Relaxed crystal structures

As4S4 (C2/c), relaxed in r2SCAN+D4:
{"group": "C2/c", "cell": {"a": 10.005, "b": 9.298, "c": 8.958, "beta": 102.66}, "sites": [["As", "8f", -0.0032, 0.205, 0.0553], ["As", "8f", 0.1615, 0.4037, 0.3715], ["S", "4e", 0, 0.0534, 0.25], ["S", "4e", 0, 0.5559, 0.25], ["S", "8f", 0.1999, 0.3048, 0.1581]]}

As3PS3 (Pnma), relaxed in r2SCAN+D4:
{"group": "Pnma", "cell": {"a": 10.982, "b": 9.994, "c": 6.625}, "sites": [["As", "4c", 0.0923, 0.25, 0.1008], ["P", "4c", 0.3231, 0.25, 0.6627], ["As", "8d", 0.0672, 0.6253, 0.7156], ["S", "4c", 0.0116, 0.25, 0.7898], ["S", "8d", 0.1996, 0.5872, 0.9669]]}

(As4S4)(SBr2) (P1), relaxed in r2SCAN+D4:
{"group": "P1", "cell": {"a": 6.578, "b": 7.472, "c": 6.665, "alpha": 78.15, "beta": 94.54, "gamma": 99.31}, "sites": [["As", "1a", 0.056, 0.147, 0.199], ["As", "1a", -0.0545, 0.6695, 0.2825], ["As", "1a", -0.0038, 0.027, 0.855], ["As", "1a", 0.615, 0.8216, 0.2003], ["S", "1a", 0.1497, 0.8965, 0.4075], ["S", "1a", 0.6543, 0.9378, 0.866], ["S", "1a", 0.7315, 0.0908, 0.3029], ["S", "1a", 0.0805, 0.7456, 0.9726], ["S", "1a", 0.5037, 0.5917, 0.6732], ["Br", "1a", 0.5932, 0.3965, 0.9529], ["Br", "1a", 0.3511, 0.3917, 0.4791]]}

(As4S4)(SI2) (P1), relaxed in r2SCAN+D4:
{"group": "P1", "cell": {"a": 6.538, "b": 8.67, "c": 6.653, "alpha": 72.65, "beta": 98.75, "gamma": 106.92}, "sites": [["As", "1a", 0.054, 0.139, 0.198], ["As", "1a", 0.9025, 0.707, 0.3326], ["As", "1a", 0.9566, 0.0251, 0.8617], ["As", "1a", 0.5721, 0.8302, 0.2323], ["S", "1a", 0.1416, 0.9199, 0.4346], ["S", "1a", 0.6018, 0.9341, 0.884], ["S", "1a", 0.7261, 0.0772, 0.3125], ["S", "1a", 0.0238, 0.7766, 1.0111], ["S", "1a", 0.4488, 0.5662, 0.6918], ["I", "1a", 0.5895, 0.3548, 0.9619], ["I", "1a", 0.2823, 0.4019, 0.4345]]}

(As4S4)2(SBr2) (P1), relaxed in r2SCAN+D4:
{"group": "P1", "cell": {"a": 6.605, "b": 12.387, "c": 6.585, "alpha": 91.01, "beta": 97.86, "gamma": 86.95}, "sites": [["As", "1a", 0.084, 0.133, 0.126], ["As", "1a", 0.0245, 0.8563, 0.0948], ["As", "1a", 0.0333, 0.0627, 0.7493], ["As", "1a", 0.6763, 0.9665, 0.0312], ["As", "1a", 0.3324, 0.556, 0.8036], ["As", "1a", 0.3853, 0.2774, 0.7998], ["As", "1a", 0.2846, 0.4768, 0.4305], ["As", "1a", 0.0029, 0.3462, 0.75], ["S", "1a", 0.2058, 0.9796, 0.2829], ["S", "1a", 0.7006, 0.0284, 0.7178], ["S", "1a", 0.7647, 0.1208, 0.1953], ["S", "1a", 0.1482, 0.8922, 0.8036], ["S", "1a", 0.5234, 0.421, 0.9651], ["S", "1a", -0.0218, 0.4076, 0.4316], ["S", "1a", 0.0402, 0.5077, 0.9078], ["S", "1a", 0.464, 0.3198, 0.4926], ["S", "1a", 0.6202, 0.8028, 0.4335], ["Br", "1a", 0.7899, 0.6766, 0.6347], ["Br", "1a", 0.5182, 0.7047, 0.153]]}

(As4S4)2(SCl2) (P1), relaxed in r2SCAN+D4:
{"group": "P1", "cell": {"a": 6.57, "b": 12.068, "c": 6.605, "alpha": 93.58, "beta": 97.04, "gamma": 84.29}, "sites": [["As", "1a", 0.084, 0.133, 0.126], ["As", "1a", 0.0994, 0.8439, 0.0963], ["As", "1a", 0.048, 0.0516, 0.7503], ["As", "1a", 0.7259, 0.9383, 0.0447], ["As", "1a", 0.3051, 0.5594, 0.8371], ["As", "1a", 0.3791, 0.2722, 0.7975], ["As", "1a", 0.2629, 0.4838, 0.4587], ["As", "1a", -0.0096, 0.3442, 0.7621], ["S", "1a", 0.2499, 0.9834, 0.2767], ["S", "1a", 0.7252, 0.0028, 0.7321], ["S", "1a", 0.7735, 0.1039, 0.2066], ["S", "1a", 0.204, 0.8809, 0.7989], ["S", "1a", 0.5078, 0.4176, 0.9777], ["S", "1a", -0.0397, 0.4127, 0.4536], ["S", "1a", 0.0178, 0.5071, 0.9396], ["S", "1a", 0.4529, 0.3198, 0.4958], ["S", "1a", 0.6677, 0.8004, 0.4472], ["Cl", "1a", 0.7801, 0.6968, 0.6766], ["Cl", "1a", 0.6047, 0.682, 0.2148]]}

(As4S4)2(SCl2) (P1), relaxed in r2SCAN+rVV10:
{"group": "P1", "cell": {"a": 6.525, "b": 11.962, "c": 6.572, "alpha": 93.53, "beta": 97.08, "gamma": 84.4}, "sites": [["As", "1a", 0.084, 0.133, 0.126], ["As", "1a", 0.1015, 0.8409, 0.0992], ["As", "1a", 0.0478, 0.0498, 0.7491], ["As", "1a", 0.725, 0.935, 0.0471], ["As", "1a", 0.3035, 0.5597, 0.8383], ["As", "1a", 0.3783, 0.2699, 0.7965], ["As", "1a", 0.2606, 0.4846, 0.4576], ["As", "1a", 0.9869, 0.3419, 0.7612], ["S", "1a", 0.2527, 0.9827, 0.2787], ["S", "1a", 0.7225, 0.0002, 0.7318], ["S", "1a", 0.7716, 0.1028, 0.208], ["S", "1a", 0.2058, 0.8779, 0.7989], ["S", "1a", 0.5081, 0.4163, 0.9791], ["S", "1a", 0.9558, 0.4123, 0.4519], ["S", "1a", 0.015, 0.5056, 0.942], ["S", "1a", 0.4519, 0.3189, 0.4934], ["S", "1a", 0.6684, 0.7999, 0.4491], ["Cl", "1a", 0.7791, 0.6953, 0.6815], ["Cl", "1a", 0.6099, 0.6782, 0.2165]]}

(As4S4)2(SCl2) (P1), relaxed in r2SCAN+D4:
{"group": "P1", "cell": {"a": 6.758, "b": 13.087, "c": 6.925, "alpha": 76.71, "beta": 114.33, "gamma": 95.23}, "sites": [["As", "1a", 0.187, 0, 0], ["As", "1a", 0.7692, 0.0287, -0.2094], ["As", "1a", 0.0191, 0.2251, 0.0769], ["As", "1a", -0.0949, 0.7648, 0.0037], ["As", "1a", 0.5741, 0.5868, 0.629], ["As", "1a", 0.482, 0.5242, 0.082], ["As", "1a", 0.3857, 0.3306, 0.4994], ["As", "1a", 0.078, 0.4656, 0.3099], ["S", "1a", 0.2572, 0.0939, 0.2581], ["S", "1a", 0.1991, 0.8411, 0.2153], ["S", "1a", 0.7101, 0.1341, -0.0196], ["S", "1a", 0.6466, 0.8794, -0.0598], ["S", "1a", 0.6512, 0.6213, 0.3337], ["S", "1a", 0.6165, 0.4116, 0.7554], ["S", "1a", 0.1261, 0.533, 0.0049], ["S", "1a", 0.2093, 0.5882, 0.5089], ["S", "1a", 0.5256, 0.3542, 0.2512], ["Cl", "1a", 1.0595, 0.259, 0.7618], ["Cl", "1a", 0.9462, 0.8175, 0.6895]]}

(As4S4)2(SCl2) (Cm), relaxed in r2SCAN+D4:
{"group": "Cm", "cell": {"a": 7.082, "b": 40.521, "c": 4.755, "beta": 131.51}, "sites": [["As", "4b", 0.802, 0.0394, 0.302], ["As", "4b", 0.0241, 0.0996, 0.0325], ["As", "4b", 0.7313, 0.1353, 0.0368], ["As", "4b", 0.9391, 0.1958, 0.7501], ["S", "4b", 0.1578, 0.0631, 0.4959], ["S", "4b", 0.675, 0.0757, 0.514], ["S", "4b", 0.5905, 0.1699, 0.5551], ["S", "4b", 0.0779, 0.1608, 0.5448], ["S", "2a", -0.0012, 0, 0.7569], ["Cl", "4b", 0.7249, 0.2319, 0.285]]}

(As4S4)2(SCl2) (P1), relaxed in r2SCAN+D4:
{"group": "P1", "cell": {"a": 6.583, "b": 6.49, "c": 12.56, "alpha": 87.54, "beta": 80.8, "gamma": 80.84}, "sites": [["As", "1a", 0.173, 0.98, 0.856], ["As", "1a", 0.074, 0.9678, 0.1368], ["As", "1a", 0.0416, 0.3452, 0.0596], ["As", "1a", 0.7774, 1.0317, 0.9305], ["As", "1a", 0.3256, 0.184, 0.5347], ["As", "1a", 0.4118, 0.2168, 0.2555], ["As", "1a", 0.448, 0.834, 0.325], ["As", "1a", 0.7201, 0.1322, 0.4567], ["S", "1a", 0.2892, 0.8073, -0.0016], ["S", "1a", 0.7375, 0.3546, -0.0029], ["S", "1a", 0.2403, 0.2909, 0.8983], ["S", "1a", 0.7861, 0.872, 0.0905], ["S", "1a", 0.2018, 0.369, 0.3974], ["S", "1a", 0.7512, 0.8161, 0.3868], ["S", "1a", 0.2528, 0.8794, 0.4879], ["S", "1a", 0.7029, 0.3069, 0.2998], ["S", "1a", 0.7399, 0.6342, 0.7983], ["Cl", "1a", 0.7947, 0.3675, 0.7103], ["Cl", "1a", 0.7434, 0.8527, 0.6736]]}

(As4S4)2(SCl2) (P1), relaxed in r2SCAN+D4:
{"group": "P1", "cell": {"a": 6.424, "b": 6.564, "c": 12.429, "alpha": 98.21, "beta": 94.6, "gamma": 99.54}, "sites": [["As", "1a", 0, 0, 0], ["As", "1a", 0.0034, 0.6881, 0.2028], ["As", "1a", 0.0379, 0.3595, 0.8028], ["As", "1a", 0.0816, 0.0863, 0.2841], ["As", "1a", 0.6131, 0.226, 0.5991], ["As", "1a", 0.6457, 0.9607, 0.0871], ["As", "1a", 0.6776, 0.3282, 0.884], ["As", "1a", 0.6878, 0.6232, 0.6746], ["S", "1a", 0.0324, 0.6636, 0.7393], ["S", "1a", 0.1073, 0.7065, 0.0363], ["S", "1a", 0.208, 0.2101, 0.1386], ["S", "1a", 0.2637, 0.6591, 0.5348], ["S", "1a", 0.4776, 0.1112, 0.7449], ["S", "1a", 0.5734, 0.619, 0.8392], ["S", "1a", 0.6572, 0.6573, 0.1491], ["S", "1a", 0.7567, 0.1583, 0.2503], ["S", "1a", 0.9374, 0.1579, 0.6394], ["Cl", "1a", 0.4354, 0.6639, 0.4013], ["Cl", "1a", 0.9595, 0.5979, 0.458]]}
